Relaxed point defects in ScAgSi (F-43m)

Each is one defect in a periodic cell, named by the atoms that it adds and removes. Nearby atoms may have rearranged, and its site needn't be the most stable one. Unless it was free, the lattice is the bulk crystal's, which may come from another functional.

One Ag vacancy (Ag19Sc20Si20), relaxed in r2SCAN+rVV10:
59
Lattice="-3.0921 6.1843 9.2764 9.2764 6.1843 3.0921 3.0921 6.1843 -9.2764" pbc="T T T"
Si 4.552 7.637 -7.812
Ag 3.068 6.162 -6.206
Si 1.565 7.738 -4.674
Si 10.771 10.775 -4.649
Sc 6.19 9.281 -3.246
Sc 3.099 6.204 -3.111
Ag 3.075 9.298 -3.093
Ag 9.276 9.255 -3.075
Sc 9.257 12.349 -3.099
Si 4.649 7.778 -1.598
Si 7.695 10.815 -1.565
Si 1.582 4.63 -1.527
Si 1.535 10.79 -1.544
Sc 6.23 6.255 -0.071
Sc 0.019 6.165 0.006
Ag 3.114 6.207 -0.025
Sc 3.087 9.266 0.008
Ag 6.166 9.308 -0.031
Sc 9.276 9.31 0
Ag 3.077 12.35 0.006
Sc 6.178 12.388 0.019
Ag 9.276 12.369 0
Sc 9.276 15.427 0
Sc 3.086 3.097 0.154
Si 4.719 4.732 1.459
Si 7.728 7.763 1.535
Si 1.565 7.708 1.57
Si 4.614 10.845 1.565
Si 7.711 13.923 1.582
Sc 9.205 18.482 3.046
Sc 0.154 3.087 3.098
Sc 3.092 6.052 3.092
Ag 0.006 6.203 3.108
Ag 6.179 6.203 3.077
Sc 0.008 9.287 3.097
Ag 3.092 9.276 3.092
Sc 6.176 9.287 3.087
Ag 9.277 9.255 3.075
Ag 6.209 12.346 3.114
Sc 3.092 12.501 3.092
Ag 9.246 15.429 3.11
Sc 6.03 15.456 3.086
Si 4.62 7.708 4.614
Si -1.544 7.763 4.65
Si 1.57 10.845 4.62
Si 7.782 10.775 4.649
Si 1.465 4.732 4.725
Si 4.725 13.821 4.719
Ag 3.07 6.207 6.209
Ag 6.215 9.245 6.166
Ag 0.018 9.308 6.215
Sc 3.097 9.266 6.176
Sc 6.256 12.298 6.23
Ag 3.108 12.35 6.179
Sc -0.046 6.255 6.256
Si 4.65 10.79 7.728
Si 1.536 7.778 7.782
Ag 3.109 9.298 9.277
Ag 6.184 12.369 9.276
